Relaxed surfaces of TaSe4Al2 (P-3m1)

Miller indices refer to the conventional cell with roughly a = 3.7 Å, c = 13.0 Å. A slab's termination, or an adsorbate's site, needn't be the most stable one. Unless it was free, the lattice is the bulk crystal's, which may come from another functional.

A (0001) slab (4 Al, 8 Se and 2 Ta atoms), relaxed in r2SCAN+rVV10 with the first 6 atoms held:
14
Lattice="3.7418 0 0 0 6.4328 0 0 0 24.9503" pbc="T T F"
Se 1.871 1.089 10.93
Se 0 4.306 10.93
Ta 0 0.033 12.475
Ta 1.871 3.25 12.475
Se 0 2.194 14.02
Se 1.871 5.41 14.02
Se 0 2.157 7.45
Se 1.871 5.373 7.45
Al 1.871 1.091 8.574
Al 0 4.307 8.574
Al 0 2.192 16.377
Al 1.871 5.409 16.377
Se 1.871 1.126 17.5
Se 0 4.343 17.5

A (01-13) slab (24 Al, 48 Se and 12 Ta atoms, net moment 1.2 μB), relaxed in r2SCAN+rVV10 with the first 36 atoms held:
84
Lattice="7.4836 0 0 -1.8709 16.4872 0 0 0 30.7964" pbc="T T F"
Se 0 2.183 12.685
Se 3.742 2.183 12.685
Al 0 13.166 12.675
Al 3.742 13.166 12.675
Al 1.871 3.718 12.896
Al 5.613 3.718 12.896
Se 1.871 14.7 12.886
Se 5.613 14.7 12.886
Se 0 11.251 14.048
Se 3.742 11.251 14.048
Se 0 7.509 14.135
Se 3.742 7.509 14.135
Ta 1.871 9.38 14.092
Ta 5.613 9.38 14.092
Se 1.871 4.059 15.298
Se 5.613 4.059 15.298
Al 1.871 15.042 15.288
Al 5.613 15.042 15.288
Se 1.871 0.089 15.499
Se 5.613 0.089 15.499
Al 0 5.594 15.508
Al 3.742 5.594 15.508
Se 1.871 9.385 16.748
Se 5.613 9.385 16.748
Ta 0 11.256 16.705
Ta 3.742 11.256 16.705
Se 1.871 13.127 16.661
Se 5.613 13.127 16.661
Al 1.871 0.43 17.901
Al 5.613 0.43 17.901
Se 0 5.935 17.911
Se 3.742 5.935 17.911
Se 0 1.965 18.111
Se 3.742 1.965 18.111
Al 1.871 7.47 18.121
Al 5.613 7.47 18.121
Al 0.039 9.395 6.379
Al 3.76 9.484 7.054
Al 2.09 2.561 7.298
Se 5.67 10.833 7.629
Se 1.873 10.878 7.606
Se 3.781 7.416 8.436
Se 0.081 7.749 8.493
Se -0.002 3.982 8.905
Se 3.769 4.103 8.961
Ta 1.73 5.957 9.269
Ta 5.879 6.013 9.262
Se 1.907 0.804 9.459
Se 5.595 0.599 9.688
Al 1.897 11.159 9.939
Al 5.624 11.091 9.969
Al -0.053 1.924 10.189
Al 3.818 2.028 10.185
Se 0 12.619 10.33
Se 3.776 12.639 10.328
Ta 3.63 7.254 11.028
Ta 0.065 7.328 11.094
Se 5.576 9.173 11.404
Se 1.909 9.258 11.405
Se 1.832 5.652 11.738
Se 5.595 5.729 11.723
Se 0.009 14.928 19.052
Se 3.728 14.935 19.052
Se 3.782 11.446 19.399
Se -0.039 11.452 19.399
Ta 1.876 13.354 19.79
Ta 5.603 13.449 19.885
Se 5.616 8.004 20.445
Se 1.872 7.976 20.459
Al 3.743 2.42 20.636
Al 0.001 2.222 20.708
Al 0.02 9.509 20.819
Al 3.727 9.504 20.822
Se 1.826 3.668 20.999
Se 5.659 3.667 20.999
Ta 0.254 14.808 21.533
Ta 3.499 14.81 21.534
Se 0.004 0.104 21.834
Se 3.744 0.308 21.823
Se 1.877 13.031 22.378
Se 5.618 13.479 22.532
Al 5.616 11.147 22.852
Se 0.107 10.017 23.078
Se 3.642 10.016 23.08

A (10-11) slab (8 Al, 16 Se and 4 Ta atoms), relaxed in r2SCAN+rVV10 with the first 10 atoms held:
28
Lattice="3.7418 0 0 -1.8709 13.7812 0 0 0 27.0583" pbc="T T F"
Se 1.871 6.365 11.843
Ta 0 11.506 11.966
Se 0 2.866 12.089
Al 0 7.205 13.144
Se 1.871 12.759 13.357
Se 0 9.495 13.701
Al 0 1.267 13.914
Se 0 5.606 14.969
Ta 1.871 10.747 15.092
Se 1.871 2.107 15.215
Se 0 11.534 7.843
Al 0 0.865 8.295
Se 1.871 2.636 8.411
Se 0 7.279 8.528
Ta 1.871 12.197 9.449
Al 1.871 7.808 9.78
Se 0 13.64 10.623
Al 1.871 2.218 10.731
Se 1.871 10.034 10.82
Se 0 12.219 16.239
Al 1.871 6.254 16.327
Se 1.871 8.614 16.435
Al 1.871 0.663 17.278
Ta 0 10.056 17.61
Se 0 1.191 18.531
Se 1.871 5.836 18.647
Al 0 7.607 18.763
Se 1.871 10.717 19.216
